Relaxed structures from a DFT study of one H2O molecule in amorphous HfO2

They can include metastable forms, forms that only their symmetry keeps from distorting, and reference structures, such as a clean host or a free molecule. Many lattices were held, and may come from another functional. Learned potentials proposed many of the starting structures, and made any amorphous part.

A cell of the film with one added H2O (2 H, 36 Hf and 73 O atoms), relaxed in r2SCAN+rVV10:
111
Lattice="11.1185 0.2021 -0.3228 0.2036 11.0423 -0.1476 -0.3226 -0.1472 10.8164" pbc="T T T"
O 3.256 0.945 -0.088
O 3.516 6.961 0.056
O 10.049 9.914 0.14
Hf 1.089 1.384 0.347
O 1.992 3.372 0.277
Hf 8.526 8.481 0.4
O 5.13 10.171 0.388
Hf 6.957 5.403 0.481
Hf 5.092 8.1 0.5
O 0.144 5.567 0.567
O 5.914 3.633 0.732
O 8.256 1.314 0.816
Hf 3.947 2.763 0.846
O 1.772 10.384 0.768
O 8.716 4.396 0.882
Hf 2.19 5.633 0.893
Hf 6.628 0.188 1.115
Hf 0.583 8.79 1.252
O 8.133 6.719 1.446
O 10.155 7.934 1.641
Hf 3.566 10.808 1.586
Hf 9.484 2.65 1.729
O 5.574 6.362 1.654
O 11.016 1.32 1.827
H 6.775 3.171 1.832
Hf 9.911 5.889 1.798
O 7.035 9.138 1.782
O 4.961 1.256 2
O 3.559 4.543 1.953
O 3.923 8.799 2.071
O 2.369 1.569 2.183
O 10.955 4.135 2.246
O 1.766 7.181 2.157
O 7.381 2.958 2.638
O 7.153 0.342 3.108
H 7.397 3.786 3.185
O 0.873 9.482 3.23
Hf 4.962 5.344 3.298
O 3.07 10.58 3.622
Hf 2.705 8.401 3.713
Hf 1.057 0.643 3.824
O 9.585 5.742 3.787
Hf 7.219 9.543 3.808
O 9.584 2.668 3.91
Hf 5.513 1.369 3.995
O 4.88 3.369 3.996
O 6.889 5.222 4.077
O 4.03 6.882 4.05
O 8.979 8.396 4.15
O 10.241 0.223 4.298
Hf 10.99 4.123 4.263
O 1.811 4.916 4.625
Hf 10.732 9.312 4.576
O 5.537 10.487 4.553
O 1.31 2.415 4.795
O 6.561 7.977 5.034
Hf 8.227 6.626 5.08
O 1.11 7.662 5.076
O 6.926 1.997 5.166
Hf 3.097 3.459 5.331
Hf 8.893 1.397 5.369
O 3.888 1.56 5.351
O 8.089 10.531 5.463
O 4.598 5.086 5.637
O 3.677 8.741 5.584
O 1.692 10.885 5.674
Hf 6.453 3.877 5.842
O 10.781 5.225 5.923
Hf 3.822 10.729 5.887
Hf 4.746 7.097 6.123
Hf 1.338 6.06 6.298
O 8.434 3.339 6.426
O 10.696 9.749 6.487
O 7.093 5.662 6.574
O 10.185 1.537 6.925
O 8.584 7.696 6.89
Hf 7.201 9.426 6.933
O 2.364 4.038 7.068
O 5.45 3.051 7.323
O 3.071 6.763 7.307
O 5.504 10.473 7.397
O 5.989 7.795 7.593
Hf 0.797 0.048 7.779
O 2.918 0.222 7.893
O 0.336 6.965 7.921
Hf 9.388 3.077 8.162
O 8.575 10.035 8.184
Hf 10.429 8.961 8.314
Hf 7.45 6.525 8.407
O 1.493 9.265 8.413
O 8.887 5.051 8.632
O -0.012 3.885 8.738
O 7.784 2.002 8.906
Hf 1.959 3.441 8.95
O 10.803 10.912 9.001
O 1.125 1.616 9.058
Hf 10.679 5.939 9.108
Hf 2.329 7.556 9.057
Hf 5.873 2.87 9.208
Hf 4.406 10.705 9.183
O 6.428 4.853 9.324
O 9.087 7.483 9.443
O 3.996 8.688 9.408
O 1.73 5.447 9.575
O 3.855 3.175 9.677
Hf 8.726 0.346 9.898
O 5.498 1.059 10.12
O 6.513 7.232 10.265
O 0.535 7.744 10.257
O 7.34 10.007 10.307
O 9.978 2.145 10.364

A cell of the film with one added H2O (2 H, 36 Hf and 73 O atoms), relaxed in r2SCAN+rVV10:
111
Lattice="11.1185 0.2021 -0.3228 0.2036 11.0423 -0.1476 -0.3226 -0.1472 10.8164" pbc="T T T"
O 3.34 0.973 -0.105
O 10.143 9.81 -0.116
O 3.524 6.879 -0.029
O 11.154 5.753 0.229
Hf 1.157 1.334 0.273
O 2.011 3.355 0.27
Hf 8.532 8.467 0.37
O 5.199 10.15 0.378
Hf 5.056 8.065 0.473
Hf 6.958 5.327 0.736
O 1.823 10.358 0.68
O 8.265 1.425 0.85
Hf 2.094 5.635 0.858
Hf 3.957 2.831 0.977
Hf 6.674 0.228 1.159
O 8.689 4.379 1.208
Hf 0.616 8.788 1.255
O 5.746 3.842 1.373
O 8.159 6.75 1.508
Hf 3.602 10.787 1.547
Hf 9.714 2.661 1.605
O 10.146 8.006 1.646
O 5.542 6.496 1.714
O 7.124 9.214 1.804
Hf 9.943 5.934 1.912
O 4.974 1.213 2.016
O 3.351 4.581 2.038
O 3.861 8.777 2.015
O 0.009 1.021 2.123
O 1.725 7.165 2.136
O 2.426 1.557 2.167
O 11.046 4.188 2.309
O 7.158 0.425 3.161
Hf 4.938 5.275 3.208
O 0.931 9.482 3.217
O 3.166 10.586 3.612
O 9.466 2.645 3.709
Hf 2.741 8.364 3.728
Hf 1.122 0.604 3.808
Hf 7.258 9.55 3.817
O 9.667 5.787 3.927
Hf 5.395 1.288 4.037
O 4.853 3.292 3.984
O 6.862 5.261 4.026
O 4.023 6.846 4.035
O 10.26 0.223 4.228
O 8.998 8.414 4.17
Hf 10.899 4.048 4.34
Hf 10.752 9.341 4.61
O 5.573 10.444 4.65
O 1.706 4.887 4.682
O 1.256 2.372 4.795
O 6.542 7.984 4.973
Hf 8.158 6.665 5.084
O 1.072 7.649 5.05
Hf 8.849 1.382 5.199
O 6.843 1.963 5.15
Hf 3.046 3.454 5.306
O 3.829 1.537 5.433
O 8.138 10.548 5.439
O 4.539 5.028 5.534
Hf 6.454 3.902 5.613
O 3.701 8.699 5.596
O 1.686 10.784 5.648
Hf 3.832 10.67 5.93
O 8.467 3.428 6.118
O 10.849 4.976 6.115
Hf 4.757 7.017 6.159
Hf 1.253 6.065 6.295
O 6.945 5.698 6.516
O 10.657 9.757 6.523
O 10.215 1.605 6.715
O 8.495 7.689 6.89
Hf 7.208 9.473 6.928
O 2.47 3.961 7.109
O 2.914 6.824 7.233
O 5.542 3.251 7.324
O 5.54 10.581 7.435
O 5.996 7.932 7.559
Hf 0.766 0.045 7.732
H 5.013 4.735 7.788
O 2.89 0.088 7.917
Hf 9.415 3.175 7.859
O 0.228 6.994 7.911
O 5.012 5.696 8.101
O 8.559 10.082 8.198
O 8.865 5.099 8.358
Hf 7.313 6.484 8.404
Hf 10.391 9.004 8.423
O 1.386 9.287 8.49
O 7.926 2.038 8.75
O -0.031 3.797 8.891
H 4.402 5.738 8.857
O 10.773 11.065 8.938
O 1.202 1.601 9.002
Hf 2 3.433 8.989
Hf 2.256 7.574 9.031
Hf 10.615 5.914 9.064
Hf 5.988 2.809 9.153
Hf 4.431 10.702 9.205
O 9.011 7.425 9.433
O 3.931 8.702 9.391
O 1.675 5.441 9.511
O 6.706 4.604 9.647
O 3.981 3.281 9.791
Hf 8.731 0.423 9.885
O 5.597 1.08 10.124
O 6.469 7.182 10.284
O 0.536 7.663 10.284
O 7.422 10.062 10.366
O 10.052 2.153 10.453

A cell of the film (36 Hf and 72 O atoms), relaxed in r2SCAN+rVV10:
108
Lattice="11.1185 0.2021 -0.3228 0.2036 11.0423 -0.1476 -0.3226 -0.1472 10.8164" pbc="T T T"
O 3.301 0.932 -0.1
O 10.134 9.819 -0.062
O 3.493 6.934 0.041
O 11.192 5.76 0.234
Hf 1.145 1.32 0.281
O 2.001 3.343 0.264
Hf 8.526 8.483 0.397
O 5.188 10.151 0.394
Hf 5.071 8.069 0.481
Hf 6.948 5.336 0.569
O 1.816 10.332 0.722
O 5.874 3.646 0.848
O 8.283 1.384 0.872
Hf 3.97 2.78 0.876
Hf 2.134 5.614 0.878
Hf 6.654 0.238 1.147
O 8.681 4.365 1.058
Hf 0.608 8.764 1.268
O 8.136 6.724 1.456
Hf 9.688 2.661 1.602
Hf 3.594 10.775 1.569
O 5.556 6.381 1.652
O 10.138 7.979 1.664
O 7.122 9.206 1.822
O 3.501 4.552 1.947
Hf 9.909 5.919 1.858
O 4.957 1.229 2.013
O -0.021 1.027 2.117
O 3.918 8.772 2.062
O 2.399 1.533 2.176
O 1.747 7.157 2.164
O 11.028 4.186 2.273
O 7.147 0.43 3.143
O 0.907 9.471 3.235
Hf 4.952 5.321 3.261
O 3.123 10.568 3.623
O 9.483 2.675 3.74
Hf 2.724 8.378 3.729
Hf 1.098 0.613 3.809
Hf 7.261 9.592 3.831
O 9.601 5.771 3.854
Hf 5.41 1.338 4.018
O 4.831 3.345 3.963
O 6.832 5.305 4.087
O 4.042 6.86 4.051
O 8.999 8.43 4.202
O 10.246 0.224 4.266
Hf 10.921 4.098 4.296
O 1.744 4.903 4.634
Hf 10.768 9.333 4.634
O 5.551 10.481 4.602
O 1.246 2.388 4.795
O 6.895 2.064 5.033
O 6.562 8.033 5.036
Hf 8.171 6.657 5.091
O 1.117 7.653 5.093
Hf 8.86 1.416 5.247
Hf 3.042 3.459 5.306
O 3.829 1.551 5.398
O 8.091 10.592 5.484
O 4.533 5.038 5.625
O 3.698 8.708 5.595
O 1.68 10.8 5.657
Hf 6.416 3.906 5.759
Hf 3.831 10.687 5.912
O 10.812 5.131 6.008
Hf 4.775 7.049 6.127
O 8.437 3.401 6.267
Hf 1.326 6.042 6.318
O 10.674 9.749 6.546
O 6.943 5.711 6.577
O 10.19 1.584 6.797
O 8.523 7.683 6.898
Hf 7.21 9.436 6.941
O 2.36 4.022 7.065
O 5.535 3.052 7.32
O 3.071 6.747 7.308
O 5.52 10.494 7.411
O 5.963 7.832 7.614
Hf 0.781 0.039 7.75
O 2.906 0.136 7.902
O 0.32 6.984 7.929
Hf 9.379 3.122 7.999
O 8.569 10.056 8.208
Hf 7.407 6.536 8.428
Hf 10.437 9.004 8.445
O 8.871 5.071 8.497
O 1.442 9.281 8.492
O -0.03 3.836 8.806
O 7.859 2.052 8.879
O 1.174 1.603 9.012
Hf 1.969 3.438 8.954
O 10.794 11.036 8.98
Hf 10.651 5.925 9.081
Hf 2.313 7.546 9.056
Hf 5.886 2.879 9.207
Hf 4.429 10.697 9.196
O 6.471 4.837 9.402
O 9.07 7.453 9.443
O 3.968 8.693 9.416
O 1.702 5.432 9.559
O 3.877 3.17 9.675
Hf 8.719 0.403 9.899
O 5.553 1.062 10.112
O 6.509 7.259 10.283
O 0.552 7.682 10.287
O 10.042 2.169 10.426
O 7.405 10.062 10.363
